Relaxed crystal structures

LiLa4CuO8 (Cmmm), relaxed in r2SCAN:
{"group": "Cmmm", "cell": {"a": 5.271, "b": 13.18, "c": 5.262}, "sites": [["Li", "2a", 0, 0, 0], ["La", "4i", 0, 0.3609, 0], ["La", "4j", 0, 0.1377, 0.5], ["Cu", "2c", 0.5, 0, 0.5], ["O", "4i", 0, 0.1786, 0], ["O", "4j", 0, 0.3148, 0.5], ["O", "8o", 0.2578, 0, 0.2561]]}

Ba4GaSbO8 (Cmmm), relaxed in r2SCAN:
{"group": "Cmmm", "cell": {"a": 5.806, "b": 13.134, "c": 5.801}, "sites": [["Ba", "4i", 0, 0.3535, 0], ["Ba", "4j", 0, 0.1435, 0.5], ["Ga", "2a", 0, 0, 0], ["Sb", "2c", 0.5, 0, 0.5], ["O", "4i", 0, 0.147, 0], ["O", "4j", 0, 0.3468, 0.5], ["O", "8o", 0.2565, 0, 0.2563]]}
